Relaxed structures from a DFT study of these cases:
- tricarbonyl(1,3-cyclohexadiene)ruthenium adsorbed on a full inhibitor layer of butylphosphonic acid (bound by BuPO3H2 → PC4H10O3* + ½ H2; 5.7 per nm²) on bare Ru(0001)
- the reaction Ru(chd)(CO)3 → Ru(chd)(CO)2* + CO* (Ru(chd)(CO)3 = tricarbonyl(1,3-cyclohexadiene)ruthenium) at a full inhibitor layer of butylphosphonic acid (bound by BuPO3H2 → PC4H10O3* + ½ H2; 5.7 per nm²) on bare Ru(0001)
- the reaction Ru(chd)(CO)3 → C9H7O3Ru* + H* (by C-H scission; Ru(chd)(CO)3 = tricarbonyl(1,3-cyclohexadiene)ruthenium) at a full inhibitor layer of butylphosphonic acid (bound by BuPO3H2 → PC4H10O3* + ½ H2; 5.7 per nm²) on bare Ru(0001)
- the reaction [C4H11O3P]* + Ru(chd)(CO)3 → [C4H11O3P]Ru(chd)(CO)2* + CO (Ru(chd)(CO)3 = tricarbonyl(1,3-cyclohexadiene)ruthenium) at a full inhibitor layer of butylphosphonic acid (bound by BuPO3H2 → PC4H10O3* + ½ H2; 5.7 per nm²) on bare Ru(0001)
- tricarbonyl(1,3-cyclohexadiene)ruthenium adsorbed on a full inhibitor layer of butylphosphonic acid (bound by BuPO3H2 → PC4H10O3* + ½ H2; 5.7 per nm²), less one molecule per cell, on bare Ru(0001)
- the reaction Ru(chd)(CO)3 → C9H7O3Ru* + H* (by C-H scission; Ru(chd)(CO)3 = tricarbonyl(1,3-cyclohexadiene)ruthenium) at a full inhibitor layer of butylphosphonic acid (bound by BuPO3H2 → PC4H10O3* + ½ H2; 5.7 per nm²), less one molecule per cell, on bare Ru(0001)
- the reaction Ru(chd)(CO)3 → Ru(chd)(CO)2* + CO* (Ru(chd)(CO)3 = tricarbonyl(1,3-cyclohexadiene)ruthenium) at a full inhibitor layer of butylphosphonic acid (bound by BuPO3H2 → PC4H10O3* + ½ H2; 5.7 per nm²), less one molecule per cell, on bare Ru(0001)
- the reaction [C4H11O3P]* + Ru(chd)(CO)3 → [C4H11O3P]Ru(chd)(CO)2* + CO (Ru(chd)(CO)3 = tricarbonyl(1,3-cyclohexadiene)ruthenium) at a full inhibitor layer of butylphosphonic acid (bound by BuPO3H2 → PC4H10O3* + ½ H2; 5.7 per nm²), less one molecule per cell, on bare Ru(0001)

They can include metastable forms and reference structures, such as a clean host or a free molecule. Learned potentials proposed many of the starting structures, and made any amorphous part.

A slab (C41H88O27P8Ru101), relaxed in r2SCAN+rVV10 with the first 50 atoms held:
265
Lattice="13.485 0 0 -6.7425 11.6784 0 0 0 32.5" pbc="T T F"
Ru 0 1.557 6
Ru 2.697 1.557 6
Ru 5.394 1.557 6
Ru 8.091 1.557 6
Ru 10.788 1.557 6
Ru -1.349 3.893 6
Ru 1.348 3.893 6
Ru 4.045 3.893 6
Ru 6.742 3.893 6
Ru 9.439 3.893 6
Ru -2.697 6.229 6
Ru 0 6.229 6
Ru 2.697 6.229 6
Ru 5.394 6.229 6
Ru 8.091 6.229 6
Ru -4.046 8.564 6
Ru -1.349 8.564 6
Ru 1.348 8.564 6
Ru 4.045 8.564 6
Ru 6.742 8.564 6
Ru -5.394 10.9 6
Ru -2.697 10.9 6
Ru 0 10.9 6
Ru 2.697 10.9 6
Ru 5.394 10.9 6
Ru 1.348 0.779 8.126
Ru 4.045 0.779 8.126
Ru 6.742 0.779 8.126
Ru 9.439 0.779 8.126
Ru 12.136 0.779 8.126
Ru 0 3.114 8.126
Ru 2.697 3.114 8.126
Ru 5.394 3.114 8.126
Ru 8.091 3.114 8.126
Ru 10.788 3.114 8.126
Ru -1.349 5.45 8.126
Ru 1.348 5.45 8.126
Ru 4.045 5.45 8.126
Ru 6.742 5.45 8.126
Ru 9.439 5.45 8.126
Ru -2.697 7.786 8.126
Ru 0 7.786 8.126
Ru 2.697 7.786 8.126
Ru 5.394 7.786 8.126
Ru 8.091 7.786 8.126
Ru -4.046 10.121 8.126
Ru -1.349 10.121 8.126
Ru 1.348 10.121 8.126
Ru 4.045 10.121 8.126
Ru 6.742 10.121 8.126
Ru 5.404 1.554 10.248
Ru 10.778 1.552 10.239
Ru 0.001 6.226 10.238
Ru 0.002 1.563 10.251
Ru 2.699 1.561 10.257
Ru 8.099 1.558 10.263
Ru -1.353 3.892 10.255
Ru 1.344 3.897 10.261
Ru 4.044 3.889 10.261
Ru 6.747 3.896 10.264
Ru 9.434 3.899 10.256
Ru -2.703 6.225 10.253
Ru 2.697 6.225 10.26
Ru 5.397 6.229 10.252
Ru 8.092 6.234 10.25
Ru -4.054 8.564 10.262
Ru -1.35 8.563 10.253
Ru 1.351 8.56 10.276
Ru 4.047 8.57 10.255
Ru 6.743 8.565 10.262
Ru -5.397 10.901 10.265
Ru -2.693 10.897 10.255
Ru 0.02 10.886 10.272
Ru 2.697 10.888 10.282
Ru 5.394 10.899 10.264
Ru 1.362 0.796 12.295
Ru 4.066 0.787 12.273
Ru 6.754 0.762 12.281
Ru 9.437 0.771 12.31
Ru 12.119 0.817 12.261
Ru -0.03 3.121 12.295
Ru 2.678 3.115 12.293
Ru 5.392 3.107 12.283
Ru 8.114 3.134 12.304
Ru 10.773 3.152 12.269
Ru -1.391 5.433 12.267
Ru 4.052 5.445 12.298
Ru 9.469 5.438 12.272
Ru 1.324 5.469 12.292
Ru 6.754 5.458 12.307
Ru -2.722 7.764 12.288
Ru -0.036 7.75 12.282
Ru 2.742 7.772 12.289
Ru 5.396 7.79 12.254
Ru 8.076 7.788 12.316
Ru -4.043 10.134 12.291
Ru -1.326 10.12 12.284
Ru 4.074 10.113 12.325
Ru 6.738 10.125 12.311
Ru 1.372 10.062 12.361
O 11.995 0.919 14.318
O 9.282 0.727 14.448
O 4.089 0.794 14.366
O 5.357 3.142 14.404
O 8.203 3.062 14.436
O -0.078 3.209 14.436
O 1.175 5.456 14.441
O -0.38 7.582 14.365
O 8.088 7.947 14.43
O -1.236 10.036 14.374
O -3.982 10.251 14.437
O 1.547 0.724 14.485
O 6.796 0.9 14.504
O 6.631 5.357 14.451
O 3.232 7.705 14.504
O 4.297 10.165 14.517
O 2.465 3.327 14.599
H 3.154 4.07 14.647
O 4.1 5.3 14.582
O -2.77 8.004 14.555
H -3.455 8.732 14.629
H -6.073 11.355 14.618
H 5.988 1.447 14.671
H 3.529 6.772 14.746
O 1.543 9.541 14.651
O 6.699 10.56 14.65
P 2.887 0.036 14.889
P 8.181 1.632 14.931
P -1.321 8.63 14.911
P 1.061 4.028 14.966
P 5.426 4.562 14.954
P 5.28 11.234 14.957
H 5.547 8.558 15.058
H 1.106 6.708 15.484
P 2.243 8.516 15.471
H 7.546 5.722 15.666
O 5.886 7.925 15.725
P 7.469 7.77 15.763
O 1.44 7.36 16.17
H -0.861 1.891 16.435
O 7.769 6.374 16.405
H -0.506 5.669 16.559
C 2.971 0.029 16.69
C 8.111 1.677 16.726
C 5.521 4.374 16.75
C -1.296 8.735 16.711
H 7.757 9.879 16.688
C 5.179 11.572 16.732
H 3.144 2.176 16.839
H 8.652 3.754 16.848
C 1.019 4.143 16.76
H 4.135 9.029 16.788
H 2.92 10.288 16.794
H -1.056 10.88 16.772
H 10.864 0.117 16.903
C 3.068 9.214 16.905
H 7.058 1.799 17.003
H 5.022 3.426 16.963
H 6.581 4.212 16.969
H 1.943 4.666 17.036
H -2.34 8.683 17.032
H -4.353 8.835 17.033
C 8.041 8.884 17.024
H 0.416 10.013 17.046
H -3.188 10.835 16.994
H 8.419 0.698 17.106
H 9.995 2.678 17.076
H -0.811 7.84 17.106
H -4.786 11.531 17.05
H 0.317 0.861 17.209
C 12.735 1.105 17.187
H 4.61 1.306 17.234
H 1.081 3.136 17.179
H 5.109 6.459 17.23
C 8.936 2.811 17.324
C -0.195 4.922 17.294
C -0.652 9.999 17.279
H 5.414 10.673 17.308
C 3.52 1.285 17.352
H -1.049 4.246 17.398
C 4.968 5.469 17.666
H 3.884 5.337 17.775
C 2.621 8.754 18.289
H 0.953 6.31 18.436
H 2.876 7.701 18.437
H 6.38 8.596 18.368
C 7.477 8.589 18.41
H 1.535 8.819 18.394
C 12.286 1.635 18.548
H 11.212 1.836 18.495
C 0.113 5.632 18.615
H -0.721 2.602 18.714
H 7.768 7.583 18.722
C 3.141 1.323 18.829
C 8.74 2.923 18.83
C -0.872 10.096 18.784
H 2.048 1.381 18.904
H 9.056 5.056 18.897
H 6.684 5.706 18.914
H -0.737 6.265 18.882
H 6.161 0.557 18.951
H 7.663 2.965 19.039
C 5.636 5.416 19.038
H -1.951 10.118 18.984
H 3.511 3.436 19.131
O -3.062 7.269 19.062
H -5.798 10.61 19.092
H 3.115 10.666 19.141
H 3.423 0.375 19.302
H 9.106 2.015 19.327
H 10.498 4.122 19.275
H -0.502 9.182 19.268
H 4.375 9.469 19.301
H 0.872 11.292 19.258
C 9.412 4.158 19.406
H 5.649 4.384 19.397
C -5.532 9.607 19.435
C 3.288 9.605 19.364
C -0.211 11.315 19.408
H 1.21 3.984 19.533
H -4.437 9.589 19.479
H 4.857 2.392 19.589
C 3.767 2.478 19.589
H 5.432 11.417 19.618
H 4.94 7.343 19.747
C 12.561 0.75 19.755
C 0.439 4.716 19.79
H 0.146 0.674 19.961
H -0.443 4.162 20.124
C 4.957 6.3 20.07
H 3.92 5.988 20.228
C -2.848 7.444 20.174
H 9.202 4.264 20.473
H -0.4 11.377 20.482
H 3.437 2.504 20.63
H 0.807 5.292 20.641
H 12.087 1.161 20.65
C 2.803 9.291 20.769
H 6.278 9.405 20.798
C 7.37 9.36 20.818
H 1.733 9.492 20.861
H 5.466 6.262 21.036
H 2.959 8.239 21.016
H 7.652 8.367 21.182
H 3.322 9.894 21.517
H -5.763 10.098 21.542
O -2.856 10.763 21.799
H -2.698 4.848 21.918
C -2.737 9.623 21.863
Ru -2.533 7.731 22.04
H 8.598 6.063 22.096
C -0.632 7.606 22.112
O 0.494 7.451 22.257
C -2.794 5.613 22.68
C 9.439 6.305 22.736
C -4.065 7.443 23.578
H 8.561 8.103 23.615
H -0.997 5.082 23.706
C -2.023 5.356 23.957
C -2.825 7.721 24.244
H -2.457 4.487 24.465
H -2.766 8.671 24.766
C -2.049 6.586 24.877
H -1.034 6.924 25.097
H -2.504 6.335 25.842

A slab (C32H80O24P8Ru100), relaxed in r2SCAN+rVV10 with the first 50 atoms held:
244
Lattice="13.485 0 0 -6.7425 11.6784 0 0 0 30" pbc="T T F"
Ru 0 1.557 6
Ru 2.697 1.557 6
Ru 5.394 1.557 6
Ru 8.091 1.557 6
Ru 10.788 1.557 6
Ru -1.349 3.893 6
Ru 1.348 3.893 6
Ru 4.045 3.893 6
Ru 6.742 3.893 6
Ru 9.439 3.893 6
Ru -2.697 6.229 6
Ru 0 6.229 6
Ru 2.697 6.229 6
Ru 5.394 6.229 6
Ru 8.091 6.229 6
Ru -4.046 8.564 6
Ru -1.349 8.564 6
Ru 1.348 8.564 6
Ru 4.045 8.564 6
Ru 6.742 8.564 6
Ru -5.394 10.9 6
Ru -2.697 10.9 6
Ru 0 10.9 6
Ru 2.697 10.9 6
Ru 5.394 10.9 6
Ru 1.348 0.779 8.126
Ru 4.045 0.779 8.126
Ru 6.742 0.779 8.126
Ru 9.439 0.779 8.126
Ru 12.136 0.779 8.126
Ru 0 3.114 8.126
Ru 2.697 3.114 8.126
Ru 5.394 3.114 8.126
Ru 8.091 3.114 8.126
Ru 10.788 3.114 8.126
Ru -1.349 5.45 8.126
Ru 1.348 5.45 8.126
Ru 4.045 5.45 8.126
Ru 6.742 5.45 8.126
Ru 9.439 5.45 8.126
Ru -2.697 7.786 8.126
Ru 0 7.786 8.126
Ru 2.697 7.786 8.126
Ru 5.394 7.786 8.126
Ru 8.091 7.786 8.126
Ru -4.046 10.121 8.126
Ru -1.349 10.121 8.126
Ru 1.348 10.121 8.126
Ru 4.045 10.121 8.126
Ru 6.742 10.121 8.126
Ru 5.405 1.553 10.25
Ru 10.777 1.552 10.239
Ru 0.001 6.227 10.237
Ru 8.092 6.234 10.249
Ru 0.002 1.563 10.25
Ru 2.7 1.561 10.258
Ru 8.098 1.557 10.265
Ru -1.353 3.892 10.254
Ru 1.344 3.897 10.261
Ru 4.044 3.889 10.262
Ru 6.747 3.896 10.262
Ru 9.435 3.899 10.254
Ru -2.703 6.225 10.254
Ru 2.697 6.225 10.261
Ru 5.396 6.229 10.252
Ru -4.054 8.564 10.262
Ru -1.35 8.564 10.254
Ru 1.351 8.56 10.277
Ru 4.046 8.569 10.255
Ru 6.742 8.565 10.261
Ru -5.397 10.901 10.264
Ru -2.692 10.897 10.255
Ru 0.02 10.888 10.276
Ru 2.696 10.888 10.283
Ru 5.393 10.899 10.263
Ru 1.361 0.795 12.295
Ru 4.065 0.787 12.273
Ru 6.755 0.765 12.29
Ru 9.437 0.77 12.31
Ru 12.119 0.816 12.26
Ru -0.03 3.12 12.295
Ru 2.679 3.115 12.295
Ru 5.393 3.107 12.281
Ru 8.116 3.135 12.301
Ru 10.773 3.152 12.268
Ru -1.391 5.433 12.266
Ru 4.052 5.445 12.299
Ru 9.47 5.439 12.271
Ru 1.323 5.468 12.29
Ru 6.753 5.458 12.304
Ru -2.723 7.765 12.289
Ru -0.037 7.751 12.283
Ru 2.741 7.771 12.291
Ru 5.395 7.79 12.254
Ru 8.075 7.788 12.313
Ru -4.044 10.134 12.29
Ru -1.326 10.121 12.286
Ru 4.072 10.111 12.324
Ru 6.737 10.124 12.31
Ru 1.372 10.062 12.363
O 11.994 0.912 14.316
O 9.293 0.731 14.448
O 4.084 0.794 14.361
O 5.363 3.14 14.404
O 8.229 3.076 14.43
O -0.078 3.202 14.434
O 6.632 5.359 14.444
O 1.166 5.452 14.431
O -0.389 7.581 14.366
O 8.07 7.96 14.42
O -1.234 10.038 14.377
O -3.986 10.251 14.436
O 1.542 0.721 14.485
O 6.808 0.937 14.537
O 3.237 7.7 14.511
O 4.291 10.154 14.512
O 2.462 3.33 14.614
O 4.104 5.293 14.592
O -2.777 8.017 14.564
H -3.452 8.758 14.626
O 6.695 10.553 14.648
H -6.079 11.348 14.618
H 6.028 1.535 14.674
H 3.152 4.074 14.659
O 1.545 9.533 14.667
H 3.533 6.766 14.751
P 2.884 0.037 14.887
P 8.209 1.651 14.941
P -1.324 8.633 14.915
P 1.055 4.027 14.968
P 5.434 4.56 14.956
P 5.272 11.224 14.951
H 5.543 8.556 15.092
H 1.097 6.691 15.465
P 2.24 8.5 15.48
H 7.559 5.724 15.641
P 7.478 7.773 15.763
O 5.895 7.93 15.76
O 1.43 7.337 16.159
O 7.793 6.37 16.383
H -0.892 1.884 16.487
H -0.684 5.535 16.456
C 2.98 0.036 16.687
C 8.19 1.729 16.738
C 5.557 4.367 16.748
C -1.284 8.737 16.718
H 7.778 9.871 16.729
H -1.056 10.886 16.749
C 5.17 11.549 16.722
H 3.156 2.186 16.809
H 8.849 3.776 16.765
C 0.973 4.168 16.759
H 4.124 8.976 16.837
H 10.861 0.112 16.903
H 6.622 4.219 16.949
H -4.301 8.841 16.944
C 3.056 9.171 16.937
H 2.919 10.248 16.851
H 7.15 1.899 17.041
H 10.13 2.634 17.049
H 5.071 3.414 16.968
H 1.844 4.77 17.047
C 8.094 8.871 17.019
H 0.416 10.03 17.047
H -3.172 10.848 16.99
H 8.468 0.745 17.131
H 0.339 0.813 17.097
H -0.771 7.853 17.101
H -2.323 8.663 17.058
H -4.773 11.534 17.056
C 12.76 1.055 17.18
H 4.616 1.316 17.226
H 1.101 3.178 17.202
C -0.323 4.851 17.232
H 5.145 6.448 17.243
C 3.525 1.301 17.336
C 9.081 2.843 17.288
H -1.106 4.095 17.34
C -0.653 10.014 17.273
H 5.395 10.639 17.284
C 5.006 5.455 17.672
H 3.923 5.322 17.784
H 0.568 6.452 18.328
C 2.57 8.677 18.298
H 2.81 7.616 18.421
C 7.642 8.531 18.437
H 1.482 8.748 18.37
C -0.142 5.644 18.528
H 6.567 8.727 18.535
C 12.431 1.485 18.608
H 7.781 7.465 18.628
H 11.367 1.74 18.655
H 9.396 5.153 18.745
C 3.133 1.36 18.809
H -0.512 2.408 18.827
C 8.901 3.048 18.787
H -1.096 6.123 18.78
C -0.887 10.134 18.775
H 6.178 0.594 18.909
H 2.04 1.42 18.871
H 6.736 5.666 18.908
H 7.834 3.186 18.997
C 5.684 5.393 19.039
H -1.967 10.172 18.964
H 3.506 3.475 19.078
H 10.756 4.111 19.16
H -5.128 10.394 19.236
H 3.04 10.554 19.241
H 3.413 0.418 19.296
H 9.199 2.142 19.33
C 9.681 4.253 19.298
H -0.533 9.223 19.274
H 0.867 11.313 19.263
H 5.685 4.362 19.399
H -4.017 9.058 19.427
H 4.288 9.343 19.407
C 3.2 9.484 19.426
C -0.218 11.355 19.389
H 1.267 4.296 19.501
C -5.077 9.33 19.483
H 5.537 11.176 19.49
H 4.84 2.436 19.58
C 3.751 2.525 19.559
C 12.749 0.462 19.69
C 0.346 4.84 19.727
H 5.013 7.329 19.744
H 0.339 0.297 19.773
H -0.398 4.112 20.058
C 5.025 6.288 20.075
H 3.988 5.984 20.245
H 9.5 4.433 20.361
H -0.426 11.437 20.458
H 3.402 2.574 20.593
H 0.556 5.498 20.573
H 12.395 0.801 20.666
C 2.653 9.111 20.796
H 1.577 9.294 20.845
C 7.886 9.095 20.891
H 5.546 6.251 21.034
H 2.82 8.053 21.009
H 6.83 9.373 20.967
H 7.97 8.041 21.168
H -5.045 9.681 21.627
H 3.127 9.692 21.59

A slab (C41H88O27P8Ru101), relaxed in r2SCAN+rVV10 with the first 50 atoms held:
265
Lattice="13.485 0 0 -6.7425 11.6784 0 0 0 32.5" pbc="T T F"
Ru 0 1.557 6
Ru 2.697 1.557 6
Ru 5.394 1.557 6
Ru 8.091 1.557 6
Ru 10.788 1.557 6
Ru -1.349 3.893 6
Ru 1.348 3.893 6
Ru 4.045 3.893 6
Ru 6.742 3.893 6
Ru 9.439 3.893 6
Ru -2.697 6.229 6
Ru 0 6.229 6
Ru 2.697 6.229 6
Ru 5.394 6.229 6
Ru 8.091 6.229 6
Ru -4.046 8.564 6
Ru -1.349 8.564 6
Ru 1.348 8.564 6
Ru 4.045 8.564 6
Ru 6.742 8.564 6
Ru -5.394 10.9 6
Ru -2.697 10.9 6
Ru 0 10.9 6
Ru 2.697 10.9 6
Ru 5.394 10.9 6
Ru 1.348 0.779 8.126
Ru 4.045 0.779 8.126
Ru 6.742 0.779 8.126
Ru 9.439 0.779 8.126
Ru 12.136 0.779 8.126
Ru 0 3.114 8.126
Ru 2.697 3.114 8.126
Ru 5.394 3.114 8.126
Ru 8.091 3.114 8.126
Ru 10.788 3.114 8.126
Ru -1.349 5.45 8.126
Ru 1.348 5.45 8.126
Ru 4.045 5.45 8.126
Ru 6.742 5.45 8.126
Ru 9.439 5.45 8.126
Ru -2.697 7.786 8.126
Ru 0 7.786 8.126
Ru 2.697 7.786 8.126
Ru 5.394 7.786 8.126
Ru 8.091 7.786 8.126
Ru -4.046 10.121 8.126
Ru -1.349 10.121 8.126
Ru 1.348 10.121 8.126
Ru 4.045 10.121 8.126
Ru 6.742 10.121 8.126
Ru 10.784 1.547 10.24
Ru 0.004 1.559 10.244
Ru 2.694 1.559 10.24
Ru 5.395 1.562 10.228
Ru -1.351 3.888 10.237
Ru 1.342 3.907 10.247
Ru 4.048 3.906 10.244
Ru -1.349 8.56 10.248
Ru -2.694 10.897 10.243
Ru 0.008 10.892 10.242
Ru 8.096 1.564 10.256
Ru 6.762 3.901 10.271
Ru 9.431 3.898 10.281
Ru -2.722 6.221 10.267
Ru 0.009 6.228 10.261
Ru 2.692 6.232 10.274
Ru 5.403 6.231 10.265
Ru 8.105 6.221 10.282
Ru -4.055 8.558 10.259
Ru 1.354 8.559 10.259
Ru 4.047 8.561 10.268
Ru 6.745 8.568 10.273
Ru -5.4 10.899 10.264
Ru 2.707 10.89 10.258
Ru 5.397 10.892 10.264
Ru 4.047 0.792 12.245
Ru 6.72 0.758 12.241
Ru 2.694 3.123 12.247
Ru 9.429 0.75 12.286
Ru 1.353 0.793 12.287
Ru 12.121 0.806 12.26
Ru -0.008 3.103 12.284
Ru 5.385 3.116 12.257
Ru 10.831 3.062 12.274
Ru -1.362 5.425 12.273
Ru 6.758 5.444 12.325
Ru 1.341 5.456 12.328
Ru 4.056 5.47 12.299
Ru -2.701 7.797 12.28
Ru -0.005 7.788 12.272
Ru 2.707 7.802 12.322
Ru 5.406 7.783 12.272
Ru 8.084 7.797 12.324
Ru -4.043 10.139 12.271
Ru -1.327 10.127 12.274
Ru 1.368 10.104 12.272
Ru 4.063 10.101 12.326
Ru 6.745 10.14 12.333
Ru 8.044 3.05 12.387
Ru 9.488 5.46 12.458
H 9.467 3.843 13.199
H -1.5 4.686 14.014
O 4.052 0.818 14.314
O 11.958 0.893 14.305
O 2.675 3.151 14.333
O -0.158 7.805 14.346
O 6.679 0.568 14.386
O 9.237 0.575 14.364
O 0.166 3.05 14.354
O 5.14 3.225 14.437
O 8.096 8.034 14.41
O -3.935 10.231 14.412
H 4.146 2.987 14.529
O 6.647 5.233 14.487
O 1.315 5.294 14.505
O 4.119 5.527 14.535
O -2.626 8.171 14.456
O -1.17 10.145 14.521
O 4.275 10.116 14.482
O 7.817 2.681 14.567
H -1.467 6.384 14.614
O 2.945 7.732 14.572
H -3.289 8.96 14.551
O 6.679 10.56 14.64
H -0.38 11.299 14.629
C 10.052 5.461 14.714
H 3.41 6.841 14.711
O 1.593 0.638 14.812
C -1.936 5.436 14.779
H -5.906 11.527 14.776
P 1.384 3.799 14.884
H 9.635 6.442 14.903
P 5.272 11.19 14.932
P 8.004 1.234 14.952
P 5.316 4.714 14.996
P -1.192 8.697 14.98
H 5.332 8.747 14.999
P -3.739 11.645 14.979
O 5.756 7.985 15.476
C 9.514 4.436 15.61
H 1.145 6.463 15.604
O 1.525 9.599 15.575
H 8.449 4.332 15.699
H 7.391 5.882 15.697
P 7.32 7.95 15.677
P 2.195 8.316 15.861
C 10.264 3.294 15.979
C -1.409 4.799 16.035
H 9.789 2.357 16.209
C -1.839 3.443 16.218
H -0.394 5.056 16.297
O 1.289 7.125 16.346
H -1.212 2.6 16.437
O 7.57 6.581 16.392
H -5.609 10.065 16.594
H -2.083 11.449 16.553
H 10.971 0.607 16.664
C 8.019 0.764 16.699
H 0.048 1.114 16.742
H 2.217 2.708 16.736
C 1.491 3.518 16.676
C -1.403 8.397 16.745
C -3.169 11.431 16.683
H 0.94 11.4 16.652
C 5.034 11.547 16.692
H 6.322 3.765 16.778
C 5.389 4.339 16.753
H -1.18 7.329 16.841
H 4.601 3.59 16.896
H -2.487 8.466 16.889
H 9.071 0.675 16.98
H 0.546 3.084 17
H 4.173 9.042 16.953
C 7.885 9.046 16.966
H -3.424 10.41 16.965
H -4.556 8.746 17.097
H 2.68 5.243 17.226
H 3.831 7.36 17.244
C 3.376 8.353 17.207
H 4.636 10.686 17.225
C 12.989 0.447 17.416
H 6.208 1.591 17.562
H 3.57 1.685 17.647
C 1.877 4.633 17.645
H 5.735 6.314 17.614
H 6.936 11.316 17.643
Ru 10.668 4.618 17.728
H 0.359 9.252 17.656
C 3.188 0.677 17.83
C 7.278 1.521 17.792
H 1.041 5.32 17.781
H 2.101 0.763 17.914
H 7.652 2.548 17.864
C 5.372 5.336 17.914
C -0.707 9.174 17.851
H -1.089 10.196 17.884
H 6.137 9.284 18.205
H 4.349 5.466 18.263
C 9.798 6.206 18.323
C 7.153 8.894 18.299
H 12.092 2.092 18.47
H 7.057 7.834 18.538
H 2.317 9.697 18.53
C 2.758 8.693 18.563
C 12.649 1.185 18.712
H 7.274 4.764 18.698
H 1.943 7.996 18.783
H 3.246 3.561 18.914
O 9.312 7.059 18.925
C 9.817 3.545 19.049
C 2.286 4.083 19.007
C -1.46 4.743 19.019
C 6.234 4.788 19.047
H 0.351 11.457 19.013
C 3.776 0.156 19.139
H 4.863 0.245 19.09
C 7.481 0.794 19.123
H 0.1 1.522 19.173
H 5.949 3.747 19.229
H -0.475 7.499 19.165
C -0.957 8.484 19.192
H -3.167 10.763 19.213
H 10.889 0.058 19.316
H 8.557 0.681 19.295
H 1.561 3.325 19.323
H -2.029 8.288 19.301
H -5.677 10.682 19.32
H -4.537 9.359 19.359
C 7.887 9.597 19.44
H 4.565 9.382 19.475
H 4.307 7.668 19.644
C 11.851 0.379 19.726
C 3.796 8.635 19.677
H 3.104 5.933 19.804
O -0.719 4.778 19.898
O 9.521 2.931 19.976
H 5.649 11.167 20.049
C 2.388 5.159 20.081
H 5.792 1.652 20.2
H 1.426 5.645 20.236
H 6.392 6.617 20.201
C 6.854 1.454 20.344
C 6.148 5.565 20.35
H 0.589 9.515 20.319
C 3.251 0.851 20.386
H 3.489 1.916 20.389
C -0.47 9.266 20.402
H 2.163 0.76 20.457
H -1.021 10.203 20.517
H 11.637 0.979 20.613
H 7.336 2.401 20.579
H 5.145 5.515 20.78
C 7.413 9.19 20.828
H 6.329 9.267 20.932
H 2.708 4.738 21.037
H 7.694 8.157 21.039
H 6.847 5.167 21.088
C 3.221 8.873 21.064
H 2.774 9.868 21.139
H 6.951 0.807 21.22
H 3.682 0.413 21.289
H 2.445 8.14 21.3
H -0.603 8.689 21.32
H -5.619 9.821 21.596
H 3.994 8.799 21.831
